Relaxed crystal structures

Zr2AsSe (P4/mmm), relaxed in r2SCAN:
{"group": "P4/mmm", "cell": {"a": 3.865, "c": 5.465}, "sites": [["Zr", "1a", 0, 0, 0], ["Zr", "1d", 0.5, 0.5, 0.5], ["As", "1b", 0, 0, 0.5], ["Se", "1c", 0.5, 0.5, 0]]}

TiNb2Se (P4/nmm), relaxed in r2SCAN:
{"group": "P4/nmm", "origin": 2, "cell": {"a": 3.35, "c": 13.463}, "sites": [["Nb", "2c", 0.25, 0.25, 0.0606], ["Nb", "2c", 0.25, 0.25, 0.8214], ["Ti", "2c", 0.25, 0.25, 0.3036], ["Se", "2c", 0.25, 0.25, 0.6164]]}

TiTc2Se (P4/nmm), relaxed in r2SCAN:
{"group": "P4/nmm", "origin": 2, "cell": {"a": 3.252, "c": 12.814}, "sites": [["Tc", "2c", 0.25, 0.25, 0.0438], ["Tc", "2c", 0.25, 0.25, 0.8318], ["Ti", "2c", 0.25, 0.25, 0.2771], ["Se", "2c", 0.25, 0.25, 0.6248]]}

Ti2NbSe (P4/nmm), relaxed in r2SCAN:
{"group": "P4/nmm", "origin": 2, "cell": {"a": 3.365, "c": 13.207}, "sites": [["Nb", "2c", 0.25, 0.25, 0.0566], ["Ti", "2c", 0.25, 0.25, 0.8246], ["Ti", "2c", 0.25, 0.25, 0.3048], ["Se", "2c", 0.25, 0.25, 0.6198]]}

Zr2NbSe (P4/nmm), relaxed in r2SCAN:
{"group": "P4/nmm", "origin": 2, "cell": {"a": 3.56, "c": 13.519}, "sites": [["Nb", "2c", 0.25, 0.25, 0.0508], ["Zr", "2c", 0.25, 0.25, 0.8223], ["Zr", "2c", 0.25, 0.25, 0.3211], ["Se", "2c", 0.25, 0.25, 0.6051]]}

Mo2TcSe (P4/nmm), relaxed in r2SCAN:
{"group": "P4/nmm", "origin": 2, "cell": {"a": 3.116, "c": 14.024}, "sites": [["Mo", "2c", 0.25, 0.25, 0.0565], ["Tc", "2c", 0.25, 0.25, 0.8407], ["Mo", "2c", 0.25, 0.25, 0.2833], ["Se", "2c", 0.25, 0.25, 0.6171]]}

Nb2TcSe (P4/nmm), relaxed in r2SCAN:
{"group": "P4/nmm", "origin": 2, "cell": {"a": 3.266, "c": 13.593}, "sites": [["Nb", "2c", 0.25, 0.25, 0.0632], ["Tc", "2c", 0.25, 0.25, 0.829], ["Nb", "2c", 0.25, 0.25, 0.2923], ["Se", "2c", 0.25, 0.25, 0.6143]]}

Nb2TcS (P21/m), no spin, relaxed in r2SCAN:
{"group": "P2_1/m", "cell": {"a": 6.497, "b": 3.222, "c": 12.708, "beta": 90.09}, "sites": [["Nb", "2e", 0.1288, 0.25, 0.0709], ["Nb", "2e", 0.6231, 0.25, 0.0705], ["Tc", "2e", 0.119, 0.25, 0.8177], ["Tc", "2e", 0.6235, 0.25, 0.8188], ["Nb", "2e", 0.0894, 0.25, 0.3326], ["Nb", "2e", 0.6593, 0.25, 0.3206], ["S", "2e", 0.1437, 0.25, 0.5687], ["S", "2e", 0.6235, 0.25, 0.6274]]}

TaNb2Se (P4/nmm), relaxed in PBEsol:
{"group": "P4/nmm", "origin": 2, "cell": {"a": 3.335, "c": 13.161}, "sites": [["Ta", "2c", 0.25, 0.25, 0.0631], ["Nb", "2c", 0.25, 0.25, 0.8174], ["Nb", "2c", 0.25, 0.25, 0.3063], ["Se", "2c", 0.25, 0.25, 0.6029]]}

Nb2MoSe (P4/nmm), relaxed in PBEsol:
{"group": "P4/nmm", "origin": 2, "cell": {"a": 3.291, "c": 13.011}, "sites": [["Mo", "2c", 0.25, 0.25, 0.059], ["Nb", "2c", 0.25, 0.25, 0.8237], ["Nb", "2c", 0.25, 0.25, 0.3042], ["Se", "2c", 0.25, 0.25, 0.6034]]}

Nb2MoSe (P4/nmm), relaxed in r2SCAN:
{"group": "P4/nmm", "origin": 2, "cell": {"a": 3.318, "c": 13.444}, "sites": [["Mo", "2c", 0.25, 0.25, 0.0574], ["Nb", "2c", 0.25, 0.25, 0.8276], ["Nb", "2c", 0.25, 0.25, 0.297], ["Se", "2c", 0.25, 0.25, 0.6128]]}

Nb2MoSe (P4/nmm), relaxed in PBEsol:
{"group": "P4/nmm", "origin": 2, "cell": {"a": 3.287, "c": 13.147}, "sites": [["Nb", "2c", 0.25, 0.25, 0.0653], ["Mo", "2c", 0.25, 0.25, 0.8211], ["Nb", "2c", 0.25, 0.25, 0.2993], ["Se", "2c", 0.25, 0.25, 0.6057]]}

Nb2BSe (P63/mmc), relaxed in PBEsol:
{"group": "P6_3/mmc", "cell": {"a": 3.388, "c": 11.891}, "sites": [["Nb", "4f", "1/3", "2/3", 0.096], ["B", "2a", 0, 0, 0], ["Se", "2d", "1/3", "2/3", 0.75]]}

V2MoSe (P4/nmm), relaxed in r2SCAN:
{"group": "P4/nmm", "origin": 2, "cell": {"a": 3.145, "c": 13.111}, "sites": [["V", "2c", 0.25, 0.25, 0.0567], ["Mo", "2c", 0.25, 0.25, 0.8317], ["V", "2c", 0.25, 0.25, 0.2814], ["Se", "2c", 0.25, 0.25, 0.6242]]}

Nb2MoSe (P4mm), relaxed in r2SCAN:
{"group": "P4mm", "cell": {"a": 3.319, "c": 13.508}, "sites": [["Se", "1a", 0, 0, 0], ["Nb", "1b", 0.5, 0.5, 0.0937], ["Mo", "1a", 0, 0, 0.2086], ["Nb", "1b", 0.5, 0.5, 0.3233], ["Mo", "1a", 0, 0, 0.4446], ["Nb", "1b", 0.5, 0.5, 0.555], ["Nb", "1a", 0, 0, 0.6823], ["Se", "1b", 0.5, 0.5, 0.7714]]}

Nb2MoSe (P42/nbc), relaxed in r2SCAN:
{"group": "P4_2/nbc", "origin": 2, "cell": {"a": 10.268, "c": 5.064}, "sites": [["Nb", "8h", 0.6004, 0.25, 0], ["Nb", "8j", 0.0481, 0.0481, 0.25], ["Mo", "8j", 0.6629, 0.6629, 0.25], ["Se", "8i", 0.5369, 0.25, 0.5]]}

Nb3Se (P42/nbc), no spin, relaxed in r2SCAN:
{"group": "P4_2/nbc", "origin": 2, "cell": {"a": 10.361, "c": 5.169}, "sites": [["Nb", "8h", 0.6003, 0.25, 0], ["Nb", "8j", 0.0473, 0.0473, 0.25], ["Nb", "8j", 0.6598, 0.6598, 0.25], ["Se", "8i", 0.5418, 0.25, 0.5]]}
